Relaxed structures: amorphous SiO2/HfO2 with an oxide layer of 75% Gd and 25% Ti

Each slab has the added oxide between SiO2 below and HfO2 above. Learned potentials melted, quenched and relaxed it. DFT then relaxed only its middle, for up to 12 steps.

A slab (Gd6Hf24O109Si24Ti2), relaxed in r2SCAN:
165
Lattice="10.5 0 0 0 10.5 0 0 0 29" pbc="T T F"
O 0.204 5.249 5.183
O 2.096 7.242 5.316
O 9.776 2.42 5.438
O 10 7.893 5.538
O 7.37 8.236 5.521
O 7.091 1.838 5.583
O 8.949 10.359 5.647
O 4.869 7.239 5.652
Si 0.604 6.722 5.803
Si 10.411 3.842 6.02
Si 8.625 1.405 6.069
Si 8.78 8.806 6.12
O 4.255 3.054 6.188
Si 3.409 7.758 6.161
O 3.461 9.398 6.185
Si 6.324 7.329 6.374
Si 5.748 2.313 6.471
O 1.421 3.504 6.602
O 7.015 5.874 6.563
O 9.135 4.276 6.932
O 5.224 0.851 6.992
Si 2.862 2.906 7.109
Si 3.783 0.12 7.216
O 2.651 1.291 7.179
O 6.499 3.457 7.343
Si 7.624 4.631 7.387
O 0.657 6.54 7.421
O 3.221 7.095 7.639
O 8.755 1.414 7.713
O 6.136 8.044 7.837
O 8.639 8.682 7.768
Si 1.826 6.92 8.462
O 3.176 3.6 8.568
Si 7.291 8.768 8.727
O 3.758 9.966 8.677
O 7.843 4.937 8.95
O 7.026 10.352 8.975
Si 7.904 1.243 9.118
O 1.741 8.291 9.34
O 6.85 2.288 9.673
O 1.775 5.534 9.664
O 7.576 7.666 9.889
Si 2.816 9.448 9.897
Si 3.008 4.16 10.037
O 9.195 1.285 10.107
Si 8.123 6.137 10.055
O 9.726 6.303 10.357
O 10.149 3.833 10.536
O 2.035 0.227 10.569
O 2.16 2.973 10.736
O 4.328 4.517 10.781
Si 0.374 5.259 10.855
O 3.783 8.752 10.964
Si 9.543 2.444 11.177
O 7.283 5.567 11.34
Si 1.793 1.578 11.455
Gd 6.234 3.315 11.48
O 0.279 1.741 11.984
O 8.378 2.694 12.244
O 1.111 5.457 12.235
O 5.104 6.845 12.248
Si 4.301 8.255 12.432
Si 6.465 6.1 12.68
O 2.672 1.489 12.804
O 5.183 2.176 12.947
O 8.273 10.019 12.855
O 5.349 9.295 13.056
O 2.966 8.005 13.336
O 6.181 4.747 13.465
O 7.451 7.102 13.508
Si 3.788 2.341 13.68
Ti 7.089 9.329 13.871
Gd 9.103 1.291 14.079
Gd 2.4 5.877 14.078
O 3.475 3.87 14.159
O 0.293 0.189 14.307
Gd 2.225 10.04 14.359
O 6.966 0.349 14.941
O 3.731 1.382 15.018
O 10.092 3.229 15.14
Si 8.023 6.893 15.1
O 9.399 6.076 15.267
O 7.911 8.465 15.452
Gd 5.41 4.429 15.573
O 4.3 6.5 15.579
O 6.954 5.971 15.897
O 4.801 9.221 15.881
Hf 5.346 0.702 16.012
O 1.429 5.567 16.029
O 6.331 2.469 16.245
Ti 10.196 4.589 16.167
O 1.998 9.26 16.23
Si 4.595 7.77 16.546
O 8.727 4.114 17.589
O 3.414 7.629 17.708
O 5.833 7.758 17.731
O 3.49 0.882 17.774
O 3.32 4.107 17.829
O 6.054 0.499 17.917
O 8.535 0.707 17.878
O 0.765 4.066 17.881
O 0.916 0.777 18.028
O 6.014 4.207 17.994
O 8.605 7.848 17.994
Hf 7.34 2.475 18.107
Hf 2.043 5.887 18.075
Gd 7.401 5.973 18.138
O 0.936 7.649 18.122
Hf 2.034 9.484 18.1
Hf 2.191 2.423 18.336
Hf 7.523 9.475 18.312
Hf 4.706 0.676 19.464
Hf 9.974 0.75 19.45
Hf 4.674 4.23 19.46
Hf 9.973 4.185 19.48
O 3.554 5.96 19.54
Hf 4.686 7.666 19.513
Hf 9.991 7.721 19.484
O 3.607 9.434 19.527
O 8.828 2.504 19.612
O 8.966 5.907 19.688
O 3.583 2.434 19.786
O 6.132 2.361 19.8
O 8.847 9.535 19.785
O 0.887 2.479 19.934
O 0.954 5.786 19.853
O 6.031 6.019 19.942
O 6.155 9.366 19.887
O 0.824 9.482 19.901
O 4.97 0.689 21.565
O 10.222 0.69 21.564
O 4.97 4.189 21.567
O 10.221 4.188 21.561
O 4.971 7.688 21.563
O 10.22 7.694 21.563
O 2.249 0.693 21.758
O 7.499 0.686 21.764
O 2.249 4.192 21.76
O 7.497 4.185 21.76
O 2.248 7.694 21.756
O 7.498 7.69 21.762
Hf 1.135 2.442 22.047
Hf 6.383 2.436 22.05
Hf 1.135 5.943 22.044
Hf 6.385 5.937 22.049
Hf 1.132 9.443 22.045
Hf 6.384 9.438 22.05
Hf 8.972 4.187 23.147
Hf 3.718 7.691 23.147
Hf 8.971 7.691 23.15
Hf 3.718 0.69 23.15
Hf 8.972 0.688 23.152
Hf 3.721 4.191 23.151
O 5.015 2.438 23.524
O 10.266 2.442 23.52
O 5.017 5.942 23.523
O 10.267 5.942 23.517
O 5.009 9.438 23.517
O 10.262 9.443 23.519
O 2.573 2.442 23.576
O 7.824 2.439 23.577
O 2.575 5.943 23.571
O 7.827 5.937 23.572
O 2.568 9.442 23.575
O 7.82 9.439 23.582

A slab (Gd6Hf24O109Si24Ti2), relaxed in r2SCAN:
165
Lattice="10.5 0 0 0 10.5 0 0 0 29" pbc="T T F"
O 7.592 0.254 5.174
O 5.003 0.852 5.164
O 8.409 8.034 5.179
O 10.147 10.115 5.4
O 2.281 0.068 5.45
O 4.732 4.597 5.614
O 7.334 5.437 5.551
O 6.743 2.852 5.72
Si 8.635 9.6 5.702
Si 6.46 1.243 5.834
O 3.147 2.494 5.917
O 2.041 4.934 5.888
Si 3.574 0.929 5.963
O 9.927 5.965 5.984
Si 8.407 6.592 6.01
Si 6.264 4.363 6.169
Si 3.355 4.049 6.302
Si 0.918 10.482 6.348
Si 0.693 5.272 6.755
O 0.814 1.424 7.071
O 8.428 9.501 7.311
O 3.861 0.274 7.438
O 6.341 0.931 7.427
O 0.218 3.897 7.42
O 7.872 6.981 7.502
O 5.873 8.886 7.618
O 0.94 9.397 7.553
O 6.105 4.55 7.801
O 3.555 4.084 7.928
O 1.153 6.205 7.983
Si 7.405 8.448 8.006
Si 5.293 10.36 8.079
Si 0.314 2.493 8.161
O 9.287 2.164 8.554
Si 4.897 4.13 8.842
Si 0.874 9.501 9.162
O 1.198 2.753 9.483
Si 1.104 6.618 9.52
O 10.371 0.15 9.641
O 7.651 8.263 9.614
O 0.359 8.05 9.707
O 5.151 10.357 9.684
O 4.885 5.506 9.753
O 2.305 9.937 9.816
O 7.833 0.234 9.932
Si 9.134 1.199 9.865
O 4.969 2.919 9.924
O 2.618 6.916 9.99
O 0.464 5.323 10.305
Si 1.308 3.941 10.575
O 2.829 4.43 10.704
Si 3.635 5.875 10.7
Si 7.897 9.339 10.78
Si 2.599 0.023 11.294
O 3.085 1.578 11.336
O 9.16 1.918 11.281
Si 5.368 10.361 11.281
Si 4.473 2.529 11.469
O 9.211 9.223 11.72
O 6.583 9.403 11.764
O 5.58 1.35 11.871
O 3.953 9.754 11.944
O 0.947 3.246 11.981
O 3.936 6.408 12.162
O 1.296 10.113 12.177
O 4.45 3.645 12.625
Si 0.043 9.16 12.695
O 0.468 7.709 13.139
Gd 9.178 1.567 13.367
O 9.971 4.689 13.428
Si 0.846 3.754 13.488
Hf 3.994 5.281 13.872
O 2.011 4.672 14.046
O 10.066 10.039 14
O 5.41 6.861 14.206
Gd 4.003 8.68 14.289
O 0.621 2.377 14.365
O 8.058 3.288 14.453
Si 8.859 4.699 14.65
O 7.822 5.881 14.768
O 2.892 6.966 14.797
Gd 0.808 6.566 14.933
O 8.189 0.783 15.235
O 2.747 10.495 15.172
O 7.642 8.485 15.368
O 4.519 4.442 15.575
Ti 6.572 7.048 15.556
Ti 1.536 1.167 15.697
O 5.5 1.46 15.651
Hf 9.132 9.617 15.808
O 9.913 4.773 15.876
Hf 7.135 2.318 15.99
O 5.094 8.668 16.216
O 10.354 8.023 16.384
O 0.115 0.445 16.63
O 2.325 1.859 17.146
Gd 4.352 0.713 17.241
O 5.861 6.385 17.21
O 6.636 3.774 17.32
Hf 4.765 4.581 17.503
O 8.438 2.206 17.635
O 3.346 6.159 17.904
O 3.216 9.368 17.879
Gd 9.398 4.318 17.984
O 8.35 6.339 17.956
Hf 4.531 7.821 17.95
O 8.796 9.607 17.962
Hf 9.827 7.63 18.305
O 4.278 2.791 18.39
O 0.449 5.882 18.429
Hf 9.87 1.084 18.466
O 6.136 0.513 18.693
O 0.385 2.863 18.723
O 6.073 8.082 19.239
Hf 2.319 2.466 19.307
Gd 6.575 2.736 19.429
O 0.902 8.117 19.438
O 0.984 0.595 19.467
O 5.627 4.891 19.465
Hf 2.082 6.226 19.488
Hf 7.093 6.184 19.519
Hf 7.345 9.679 19.486
Hf 2.245 9.603 19.578
O 2.741 4.367 19.926
O 8.272 4.463 19.944
O 3.411 0.838 19.981
O 8.543 0.821 20.005
O 3.405 7.816 19.972
O 8.558 7.905 20.002
O 2.07 2.639 21.609
O 7.319 2.642 21.62
O 2.067 6.143 21.613
O 7.314 6.144 21.626
O 2.065 9.634 21.609
O 7.313 9.637 21.622
O 4.599 2.638 21.81
O 9.846 2.64 21.814
O 4.597 6.138 21.807
O 9.843 6.14 21.814
O 4.595 9.636 21.815
O 9.842 9.635 21.818
Hf 3.485 0.886 22.092
Hf 8.733 0.887 22.104
Hf 3.483 4.387 22.091
Hf 8.731 4.388 22.106
Hf 3.48 7.886 22.095
Hf 8.727 7.888 22.108
Hf 0.823 2.636 23.197
Hf 6.068 2.636 23.203
Hf 0.818 6.136 23.2
Hf 6.063 6.137 23.207
Hf 0.822 9.634 23.199
Hf 6.067 9.636 23.207
O 2.116 0.884 23.563
O 4.921 0.888 23.626
O 7.363 0.889 23.575
O 10.176 0.888 23.626
O 2.117 4.383 23.566
O 4.92 4.39 23.623
O 7.363 4.385 23.581
O 10.175 4.39 23.628
O 2.116 7.889 23.573
O 4.92 7.884 23.626
O 7.363 7.892 23.586
O 10.174 7.884 23.63

A slab (Gd6Hf24O109Si24Ti2), relaxed in r2SCAN:
165
Lattice="10.5 0 0 0 10.5 0 0 0 30" pbc="T T F"
O 1.678 7.81 5.497
O 2.26 10.498 5.729
O 1.025 2.388 5.939
O 1.518 5.007 5.994
O 9.948 6.637 5.962
O 4.038 8.484 6.149
O 7.526 5.428 6.268
Si 1.042 6.544 6.278
Si 2.509 8.99 6.255
Si 2.102 1.363 6.604
O 3.497 2.172 6.594
O 5.216 6.1 6.629
O 5.747 3.474 6.669
Si 0.705 3.779 6.714
O 9.637 4.157 6.687
O 5.687 0.768 6.754
Si 9.001 5.64 6.816
Si 6.244 4.941 7.115
Si 4.978 2.168 7.209
Si 4.938 7.596 7.157
O 6.199 8.6 7.429
O 2.074 9.091 7.807
O 1.365 6.654 7.877
Si 6.011 10.142 7.896
O 1.629 1.094 8.153
O 0.963 3.523 8.316
O 8.922 6.267 8.308
O 4.189 7.248 8.525
O 7.383 0.137 8.563
O 9.574 1.588 8.613
O 6.573 4.87 8.722
Si 1.471 7.997 8.802
O 4.911 2.234 8.852
O 4.709 10.22 8.921
Si 0.591 2.062 8.956
O 10.448 8.305 9.229
Si 8.236 1.189 9.431
O 7.277 2.45 9.606
Si 9.274 7.157 9.625
Si 4.314 1.047 9.775
Si 6.982 3.976 10.043
O 7.803 7.748 10.008
Si 4.032 7.436 10.112
O 2.419 7.957 10.175
O 0.646 1.871 10.568
O 5.275 8.31 10.726
O 8.779 0.637 10.848
O 8.29 4.513 10.761
O 3.974 6.013 10.832
O 5.684 3.978 11.032
O 10.036 6.598 10.952
O 3.58 1.098 11.092
Si 6.746 7.753 11.243
Si 10.179 1.012 11.63
Si 5.082 5.274 11.804
O 6.364 6.307 11.862
Gd 0.989 8.086 12.208
O 0.312 10.178 12.235
Gd 9.547 4.947 12.402
O 7.564 8.548 12.4
O 9.749 2.151 12.764
O 4.375 4.988 13.178
O 2.897 8.578 13.222
O 0.672 6.319 13.514
O 8.498 6.37 13.792
Si 8.004 7.923 13.841
O 4.944 0.043 13.952
O 1.448 2.709 13.989
Si 10.402 2.462 14.26
Gd 3.152 3.869 14.511
O 9.226 8.772 14.544
Ti 3.652 9.407 14.537
O 6.609 7.9 14.649
O 9.629 3.833 14.748
O 4.668 2.523 14.994
Si 5.306 1.084 15.211
O 10.053 1.281 15.357
Gd 10.11 5.981 15.393
O 6.844 1.167 15.641
O 4.262 7.875 15.648
O 2.014 9.706 15.658
Hf 10.406 9.807 15.893
Si 5.828 7.52 15.99
O 1.786 5.178 16.063
O 4.419 0.234 16.339
O 5.929 5.927 16.456
O 0.101 7.903 16.705
Gd 2.358 7.397 16.795
Gd 8.275 1.909 16.947
O 2.44 2.34 16.988
O 8.814 10.088 17.145
O 8.438 6.333 17.19
O 6.544 8.321 17.176
Hf 2.759 0.404 17.385
Si 7.074 5.494 17.548
Hf 2.039 4.094 17.74
O 0.761 0.113 17.823
O 7.239 3.895 17.763
Hf 8.411 8.337 17.888
O 3.041 8.867 18.205
O 3.013 5.863 18.26
O 0.289 4.28 18.584
O 7.112 1.689 18.931
O 9.647 2.015 19.124
O 6.673 5.839 19.105
O 3.33 0.579 19.335
O 3.366 3.632 19.306
O 9.944 8.734 19.311
O 7.169 8.843 19.521
Hf 0.043 0.311 19.677
Hf 6.724 3.574 19.897
Ti 10.392 3.363 20.146
Hf 3.308 8.953 20.133
Hf 6.762 0.319 20.25
Hf 3.331 5.631 20.189
O 4.61 7.292 20.321
O 1.239 1.946 20.447
O 1.972 7.232 20.351
Hf 3.383 2.14 20.535
O 5.417 2.031 20.633
O 8.543 3.998 20.646
Hf 6.67 7.249 20.568
O 8.647 6.809 20.745
Hf 10.497 7.505 20.679
O 8.662 0.043 20.834
O 5.17 4.732 20.845
O 1.479 9.761 20.813
O 1.534 4.714 20.874
O 5.065 9.853 20.854
O 3.329 3.314 22.413
O 6.831 3.314 22.415
O 10.332 3.316 22.416
O 3.331 8.564 22.402
O 6.828 8.567 22.403
O 10.331 8.57 22.401
O 3.33 0.591 22.597
O 6.83 0.591 22.6
O 10.33 0.595 22.598
O 3.331 5.838 22.608
O 6.832 5.839 22.606
O 10.331 5.841 22.596
Hf 1.58 4.724 22.897
Hf 5.081 4.724 22.898
Hf 8.581 4.723 22.898
Hf 1.58 9.976 22.884
Hf 5.079 9.975 22.883
Hf 8.58 9.977 22.883
Hf 3.33 2.057 23.992
Hf 6.83 2.056 23.995
Hf 10.331 2.057 23.996
Hf 3.331 7.313 23.989
Hf 6.832 7.313 23.989
Hf 10.331 7.311 23.983
O 1.58 0.907 24.415
O 5.079 0.908 24.413
O 8.58 0.908 24.417
O 1.582 3.35 24.369
O 5.079 3.35 24.367
O 8.579 3.349 24.371
O 1.576 6.162 24.419
O 5.081 6.163 24.421
O 8.584 6.164 24.418
O 1.579 8.602 24.355
O 5.079 8.603 24.356
O 8.577 8.603 24.352

A slab (Gd6Hf24O109Si24Ti2), relaxed in r2SCAN:
165
Lattice="10.5 0 0 0 10.5 0 0 0 29" pbc="T T F"
O 5.72 2.302 5.138
O 0.426 2.668 5.073
O 3.056 2.138 5.196
O 8.345 2.953 5.226
O 6.562 4.777 5.704
Si 6.883 3.196 5.834
Si 9.728 3.36 5.934
Si 4.426 1.811 5.987
Si 1.737 2.535 6.029
O 4.343 6.039 6.028
O 10.031 4.957 6.059
O 3.531 8.483 6.107
O 1.696 6.511 6.207
O 4.562 0.267 6.363
Si 3.181 6.99 6.609
O 1.871 3.975 6.798
Si 5.746 5.693 6.753
Si 0.891 5.282 6.899
O 1.403 1.349 7.105
O 6.633 6.939 7.241
Si 4.098 9.515 7.229
O 4.299 2.592 7.41
O 6.863 2.815 7.428
O 9.836 2.84 7.488
O 9.449 0.381 7.963
Si 0.095 1.511 8.061
O 5.412 4.876 8.114
O 10.259 8.148 8.096
O 5.341 8.984 8.119
Si 5.512 3.273 8.229
O 3.284 7.019 8.243
O 7.892 8.933 8.29
O 0.522 5.616 8.438
Si 6.588 8.017 8.445
O 2.936 9.624 8.381
Si 9.346 9.403 8.591
Si 0.217 7.027 9.2
Si 2.869 8.218 9.247
O 0.678 1.551 9.601
O 5.481 2.961 9.832
O 6.6 7.365 9.893
O 1.467 7.78 9.902
O 9.595 9.575 10.154
O 9.665 6.752 10.396
O 3.917 8.152 10.424
O 6.719 4.99 10.938
Si 1.101 1.523 11.187
Si 6.058 3.548 11.256
Si 6.572 6.564 11.276
O 2.622 0.952 11.514
Si 9.438 9.935 11.698
O 7.163 2.462 11.788
O 0.948 3.022 11.764
O 0.044 0.571 12.018
Si 9.412 7.016 11.986
Si 3.879 7.753 11.984
O 7.907 10.424 11.968
O 5.262 0.788 12.224
O 5.335 7.038 12.172
O 7.809 6.936 12.257
Si 3.731 0.337 12.55
Si 6.854 1.046 12.544
O 5.034 3.849 12.498
O 9.818 8.533 12.465
O 3.779 9.239 12.622
O 2.806 6.852 12.708
O 10.006 5.802 12.843
Ti 0.331 4.135 13.094
O 3.272 0.61 14.121
O 7.081 1.038 14.14
Si 5.295 4.179 14.102
O 1.58 4.708 14.177
O 9.956 3.238 14.449
O 6.878 3.971 14.444
O 5.093 5.712 14.662
O 4.347 3.2 14.947
Gd 3.053 6.76 14.868
O 1.726 8.745 14.963
O 8.165 8.236 15.074
Gd 7.422 6.182 15.151
Si 2.957 9.794 15.183
O 4.297 8.883 15.336
Gd 8.023 2.494 15.601
Gd 6.623 9.762 15.638
Gd 10.1 8.921 15.923
Ti 3.524 1.978 16.033
Hf 0.563 4.255 15.98
O 8.762 0.342 16.236
O 9.012 4.961 16.206
O 2.365 0.341 16.308
O 5.217 0.938 16.323
O 1.957 2.936 16.282
O 1.599 5.937 16.341
O 7.004 6.767 17.278
O 10.004 7.418 17.582
O 3.765 6.948 17.788
O 7.304 1.909 17.908
O 6.935 9.748 17.926
O 0.051 1.905 18.003
O 3.639 1.976 17.972
O 0.166 9.863 17.964
O 3.77 4.533 18.107
O 7.088 4.513 18.136
O 0.245 4.649 18.089
Hf 8.818 5.816 18.178
Hf 8.929 0.697 18.308
Hf 2.128 5.777 18.271
Hf 5.439 5.811 18.342
O 3.656 10.07 18.293
Hf 1.869 0.62 18.393
Hf 5.343 0.674 18.361
O 1.602 7.28 19.442
Hf 10.489 8.454 19.464
Hf 0.14 3.234 19.613
Hf 3.662 3.247 19.639
Hf 7.189 3.2 19.625
Gd 3.622 8.397 19.552
Hf 7.105 8.582 19.62
O 5.637 7.254 19.662
O 8.705 7.306 19.669
O 1.895 2.103 19.79
O 5.426 2.124 19.772
O 8.906 2.09 19.878
O 8.855 9.879 19.934
O 1.958 4.61 20.037
O 8.932 4.626 19.962
O 1.675 9.873 20.01
O 5.38 4.633 20.081
O 5.542 9.912 20.082
O 0.132 3.482 21.715
O 3.634 3.482 21.712
O 7.142 3.48 21.715
O 0.131 8.733 21.704
O 3.633 8.734 21.705
O 7.137 8.729 21.707
O 0.131 0.76 21.898
O 3.636 0.76 21.901
O 7.135 0.757 21.896
O 0.13 6.007 21.907
O 3.631 6.006 21.908
O 7.134 6.006 21.907
Hf 1.879 4.893 22.197
Hf 5.382 4.894 22.199
Hf 8.882 4.889 22.202
Hf 1.881 10.146 22.185
Hf 5.384 10.143 22.188
Hf 8.883 10.139 22.184
Hf 0.132 2.225 23.294
Hf 3.635 2.229 23.294
Hf 7.135 2.222 23.294
Hf 0.13 7.481 23.291
Hf 3.63 7.482 23.291
Hf 7.133 7.479 23.293
O 1.882 1.078 23.713
O 5.387 1.078 23.717
O 8.881 1.073 23.715
O 1.884 3.519 23.668
O 5.382 3.52 23.668
O 8.883 3.517 23.677
O 1.879 6.332 23.721
O 5.382 6.334 23.721
O 8.88 6.33 23.724
O 1.879 8.773 23.657
O 5.378 8.774 23.663
O 8.882 8.772 23.663

A slab (Gd6Hf24O109Si24Ti2), relaxed in r2SCAN:
165
Lattice="10.5 0 0 0 10.5 0 0 0 29" pbc="T T F"
O 8.34 2.939 5.111
O 9.342 5.638 5.35
O 2.795 9.296 5.541
O 4.373 0.968 5.699
O 0.444 3.66 5.709
O 0.24 7.899 5.675
Si 9.357 4.074 5.797
O 2.63 5.498 5.815
O 7.881 7.636 6.071
O 5.598 9.187 6.121
O 5.832 3.13 6.239
Si 9.432 7.019 6.218
Si 4.148 9.952 6.246
O 2.979 3.093 6.316
Si 1.805 4.212 6.441
O 5.072 6.774 6.409
Si 1.552 8.604 6.414
Si 4.413 2.364 6.547
Si 7.42 2.819 6.519
Si 6.339 7.835 6.685
Si 3.541 6.37 6.864
O 8.438 3.956 7.195
O 2.469 7.542 7.278
O 0.802 9.751 7.277
O 7.462 1.465 7.452
O 9.897 6.681 7.758
O 3.784 10.035 7.839
O 1.189 4.68 7.898
O 4.423 2.023 8.136
O 3.766 5.393 8.138
O 6.7 7.83 8.263
Si 0.62 0.262 8.517
O 9.77 1.144 8.503
O 1.883 1.278 8.517
Si 3.447 0.871 8.7
Si 0.252 5.694 8.759
Si 8.202 1.289 8.907
O 9.645 4.679 9.476
Si 4.274 5.541 9.674
Si 6.501 7.413 9.798
O 8.352 10.343 9.816
O 6.954 1.834 9.855
O 5.442 4.433 9.941
O 0.866 6.663 9.88
O 4.95 6.979 9.852
O 0.508 9.998 9.936
O 7.592 6.241 9.995
O 4.247 0.737 10.146
Si 8.626 5.209 10.621
Si 5.682 1.239 10.814
Si 9.59 9.869 10.765
O 3.188 5.441 10.883
O 6.696 8.415 11.001
O 9.544 8.293 11.149
Si 0.178 7.093 11.306
Si 6.01 3.996 11.402
O 7.658 4.177 11.488
O 5.445 2.549 11.731
O 9.704 5.788 11.695
O 6.131 0.165 11.893
O 9.682 0.229 12.147
O 1.167 7.542 12.434
Si 6.179 9.124 12.375
O 5.19 4.923 12.499
Si 3.491 5.117 12.454
O 2.688 3.753 12.734
O 0.294 2.55 13.026
O 4.817 8.533 12.953
Si 9.895 1.219 13.469
O 7.361 8.998 13.493
Si 1.536 3.342 13.834
O 3.495 6.052 13.78
Gd 9.119 4.418 13.933
O 8.793 6.615 13.901
O 8.552 1.892 14.04
Gd 10.379 8.541 14.025
O 0.831 4.728 14.328
O 0.163 0.258 14.525
O 6.717 4.039 14.532
Hf 3.451 8.398 14.472
Ti 5.324 5.177 14.694
Ti 7.642 7.662 14.756
O 3.277 10.215 14.907
O 2.099 2.515 15.039
O 1.555 7.826 15.069
O 6.181 6.667 15.183
O 8.935 8.364 15.774
Gd 7.397 2.46 15.911
Gd 2.165 5.843 15.921
O 9.039 3.932 16.025
O 4.289 4.529 16.005
Gd 1.833 0.685 16.172
O 3.951 7.601 16.157
O 0.521 5.79 17.506
O 5.753 2.424 17.651
O 0.486 9.827 17.698
O 0.451 2.328 17.792
O 3.055 9.896 17.82
O 8.396 2.33 17.906
O 3.188 2.373 17.893
O 8.398 5.882 17.916
Gd 9.637 7.82 17.898
O 5.569 9.519 17.919
Hf 9.664 4.252 17.991
O 3.106 5.897 17.981
O 5.604 5.969 17.952
O 8.362 9.773 17.992
Hf 4.516 7.709 18.141
Hf 4.484 4.225 18.157
Hf 4.519 0.759 18.36
Hf 9.735 0.756 18.442
Hf 1.815 2.511 19.425
Hf 1.733 5.968 19.42
Hf 7.085 5.994 19.413
O 0.784 7.752 19.415
Hf 1.831 9.524 19.391
Hf 7.051 9.468 19.449
Hf 7.091 2.501 19.476
O 0.667 4.236 19.518
O 5.935 4.164 19.586
O 5.972 7.732 19.614
O 5.966 0.79 19.731
O 0.718 0.749 19.82
O 3.22 4.183 19.84
O 8.487 4.162 19.81
O 3.265 7.857 19.773
O 3.258 0.773 19.939
O 8.432 7.773 19.852
O 8.468 0.822 19.99
O 2.077 2.508 21.541
O 7.328 2.508 21.531
O 2.078 6.007 21.542
O 7.329 6.008 21.531
O 2.077 9.51 21.542
O 7.327 9.509 21.532
O 4.603 2.504 21.736
O 9.855 2.505 21.731
O 4.603 6.003 21.734
O 9.856 6.005 21.729
O 4.602 9.504 21.736
O 9.854 9.503 21.733
Hf 3.489 0.754 22.028
Hf 8.742 0.754 22.016
Hf 3.489 4.253 22.027
Hf 8.742 4.254 22.016
Hf 3.491 7.753 22.026
Hf 8.742 7.754 22.015
Hf 0.824 2.503 23.124
Hf 6.079 2.503 23.118
Hf 0.824 6.003 23.123
Hf 6.078 6.003 23.117
Hf 0.825 9.503 23.124
Hf 6.079 9.503 23.118
O 2.119 0.757 23.5
O 4.932 0.753 23.549
O 7.372 0.756 23.488
O 10.178 0.754 23.544
O 2.119 4.254 23.499
O 4.931 4.254 23.549
O 7.371 4.256 23.486
O 10.177 4.255 23.545
O 2.119 7.756 23.498
O 4.931 7.753 23.549
O 7.371 7.755 23.485
O 10.177 7.753 23.546
